Relaxed structures: I41/amd Sn(100) on Pnma Nb2C(011)

7 cells of Sn(100) on 2 of Nb2C(011), with [010] along [01-1]; the film is strained by +0.2% and −1.8% in the plane and +0.4% along its normal. The learned potential PET-MAD placed the film on the substrate, for up to three pairs of terminations. DFT then relaxed up to 6 Å on each side of the interface, with the rest of the substrate held and the rest of the film rigid, and the same atoms of each slab alone.

The interface (C40Nb80Sn56), relaxed in r2SCAN+rVV10:
176
Lattice="5.8461 0 0 0 21.9014 0 0 0 38.4" pbc="T T F"
Nb 1.001 7.759 7.687
Nb 3.924 8.674 7.697
Nb 1.001 18.71 7.687
Nb 3.924 19.625 7.697
C 4.963 6.779 7.982
C 2.042 9.648 7.978
C 4.963 17.73 7.982
C 2.042 20.599 7.978
Nb 3.09 5.984 8.715
Nb 0.167 10.441 8.711
Nb 3.09 16.934 8.715
Nb 0.167 21.392 8.711
Nb 2.975 0.429 8.758
Nb 0.053 5.047 8.758
Nb 2.975 11.38 8.758
Nb 0.053 15.997 8.758
C 1.152 1.384 9.225
C 4.077 4.091 9.223
C 1.152 12.335 9.225
C 4.077 15.042 9.223
Nb 5.096 2.235 9.869
Nb 2.173 3.241 9.871
Nb 5.096 13.185 9.869
Nb 2.173 14.192 9.871
Nb 5.153 7.744 10.066
Nb 2.226 8.677 10.066
Nb 5.153 18.695 10.066
Nb 2.226 19.628 10.066
C 3.253 6.803 10.665
C 0.329 9.624 10.665
C 3.253 17.753 10.665
C 0.329 20.574 10.665
Nb 1.347 5.962 11.244
Nb 4.269 10.463 11.242
Nb 1.347 16.912 11.244
Nb 4.269 21.413 11.242
Nb 1.344 0.493 11.302
Nb 4.267 4.978 11.302
Nb 1.344 11.444 11.302
Nb 4.267 15.929 11.302
C 5.284 1.365 11.867
C 2.362 4.107 11.867
C 5.284 12.316 11.867
C 2.362 15.058 11.867
Nb 3.391 2.228 12.504
Nb 0.469 3.245 12.506
Nb 3.391 13.179 12.504
Nb 0.469 14.195 12.506
Nb 3.496 7.718 12.614
Nb 0.57 8.706 12.612
Nb 3.496 18.668 12.614
Nb 0.57 19.657 12.612
C 1.605 6.836 13.242
C 4.528 9.59 13.242
C 1.605 17.787 13.242
C 4.528 20.541 13.242
Nb 5.524 0.504 13.861
Nb 2.601 4.972 13.861
Nb 5.554 5.979 13.88
Nb 2.631 10.447 13.88
Nb 5.524 11.454 13.861
Nb 2.601 15.922 13.861
Nb 5.554 16.93 13.88
Nb 2.631 21.398 13.88
C 3.627 1.361 14.499
C 0.704 4.114 14.499
C 3.627 12.312 14.499
C 0.704 15.065 14.499
Nb 1.742 2.228 15.122
Nb 4.662 3.245 15.124
Nb 1.74 13.18 15.128
Nb 4.665 14.195 15.123
Nb 1.837 7.709 15.23
Nb 4.76 8.716 15.23
Nb 1.854 18.651 15.234
Nb 4.774 19.672 15.231
C 5.786 6.839 15.866
C 2.863 9.587 15.866
C 5.805 17.794 15.873
C 2.884 20.527 15.878
Nb 3.887 0.486 16.497
Nb 0.958 4.999 16.493
Nb 3.879 5.974 16.456
Nb 0.957 10.452 16.459
Nb 3.882 11.424 16.494
Nb 0.961 15.935 16.494
Nb 3.905 16.934 16.453
Nb 0.981 21.388 16.452
C 1.983 1.326 17.102
C 4.888 4.139 17.104
C 1.965 12.283 17.108
C 4.91 15.097 17.107
Nb 0.093 2.246 17.673
Nb 2.993 3.242 17.697
Nb 0.071 13.183 17.708
Nb 3.021 14.171 17.675
Nb 0.135 7.743 17.845
Nb 3.058 8.685 17.846
Nb 0.176 18.673 17.875
Nb 3.096 19.653 17.891
C 4.076 6.809 18.44
C 1.152 9.617 18.445
C 4.097 17.799 18.481
C 1.179 20.531 18.471
Nb 2.163 0.472 19.064
Nb 5.076 4.994 19.059
Nb 2.155 11.431 19.065
Nb 5.079 15.955 19.08
Nb 2.275 16.882 19.064
Nb 5.206 21.415 19.09
Nb 2.211 5.969 19.155
Nb 5.135 10.466 19.162
C 0.309 1.318 19.647
C 3.232 15.093 19.646
C 3.213 4.115 19.667
C 0.295 12.303 19.685
Nb 4.331 2.259 20.177
Nb 1.422 14.141 20.19
Nb 1.373 3.135 20.298
Nb 4.314 13.3 20.322
Sn 4.349 7.82 20.565
Sn 1.431 8.633 20.573
Sn 0.403 18.164 20.854
Sn 3.316 20.285 20.967
Sn 0.553 5.591 21.719
Sn 3.453 10.865 21.734
Sn 3.284 17.516 21.928
Sn 3.435 4.696 22.003
Sn 0.319 20.891 22.037
Sn 0.48 11.753 22.09
Sn 2.625 1.167 22.156
Sn 5.617 15.318 22.153
Sn 5.75 2.317 22.69
Sn 2.854 14.196 22.698
Sn 0.258 6.808 24.348
Sn 3.185 9.906 24.474
Sn 0.132 19.265 24.605
Sn 2.987 16.515 24.829
Sn 0.07 16.144 24.933
Sn 3.005 0.691 24.97
Sn 3.151 6.899 25.04
Sn 0.243 9.806 25.015
Sn 3.055 19.557 25.011
Sn 0.079 0.455 25.148
Sn 3.066 3.769 25.056
Sn 0.13 13.033 25.11
Sn 0.147 3.859 25.15
Sn 3.058 12.822 25.208
Sn 3.04 1.752 27.884
Sn 0.117 2.28 27.885
Sn 3.04 4.881 27.884
Sn 0.117 5.409 27.885
Sn 3.04 8.01 27.884
Sn 0.117 8.537 27.885
Sn 3.04 11.139 27.884
Sn 0.117 11.666 27.885
Sn 3.04 14.267 27.884
Sn 0.117 14.795 27.885
Sn 3.04 17.396 27.884
Sn 0.117 17.924 27.885
Sn 3.04 20.525 27.884
Sn 0.117 21.052 27.885
Sn 0.111 0.236 30.701
Sn 3.032 0.838 30.749
Sn 0.111 3.365 30.701
Sn 3.032 3.966 30.749
Sn 0.111 6.494 30.701
Sn 3.032 7.095 30.749
Sn 0.111 9.623 30.701
Sn 3.032 10.224 30.749
Sn 0.111 12.752 30.701
Sn 3.032 13.353 30.749
Sn 0.111 15.88 30.701
Sn 3.032 16.481 30.749
Sn 0.111 19.009 30.701
Sn 3.032 19.61 30.749

The strained slab of I41/amd Sn(100) alone (Sn56), relaxed in r2SCAN+rVV10:
56
Lattice="5.8461 0 0 0 21.9014 0 0 0 21.6" pbc="T T F"
Sn 0.068 1.946 6.499
Sn 2.991 2.119 6.549
Sn 0.068 5.074 6.499
Sn 2.991 5.247 6.549
Sn 0.068 8.203 6.499
Sn 2.991 8.376 6.549
Sn 0.068 11.332 6.499
Sn 2.991 11.505 6.549
Sn 0.068 14.46 6.499
Sn 2.991 14.634 6.549
Sn 0.068 17.589 6.499
Sn 2.991 17.762 6.549
Sn 0.068 20.718 6.499
Sn 2.991 20.891 6.549
Sn 0.07 0.333 9.203
Sn 0.07 3.461 9.203
Sn 0.07 6.59 9.203
Sn 0.07 9.719 9.203
Sn 0.07 12.848 9.203
Sn 0.07 15.976 9.203
Sn 0.07 19.105 9.203
Sn 2.993 0.712 9.259
Sn 2.993 3.841 9.259
Sn 2.993 6.97 9.259
Sn 2.993 10.099 9.259
Sn 2.993 13.227 9.259
Sn 2.993 16.356 9.259
Sn 2.993 19.485 9.259
Sn 2.999 1.802 12.218
Sn 0.076 2.33 12.219
Sn 2.999 4.931 12.218
Sn 0.076 5.459 12.219
Sn 2.999 8.06 12.218
Sn 0.076 8.588 12.219
Sn 2.999 11.189 12.218
Sn 0.076 11.716 12.219
Sn 2.999 14.317 12.218
Sn 0.076 14.845 12.219
Sn 2.999 17.446 12.218
Sn 0.076 17.974 12.219
Sn 2.999 20.575 12.218
Sn 0.076 21.103 12.219
Sn 0.07 0.286 15.035
Sn 0.07 3.415 15.035
Sn 0.07 6.544 15.035
Sn 0.07 9.673 15.035
Sn 0.07 12.802 15.035
Sn 0.07 15.93 15.035
Sn 0.07 19.059 15.035
Sn 2.992 0.888 15.083
Sn 2.992 4.016 15.083
Sn 2.992 7.145 15.083
Sn 2.992 10.274 15.083
Sn 2.992 13.403 15.083
Sn 2.992 16.532 15.083
Sn 2.992 19.66 15.083
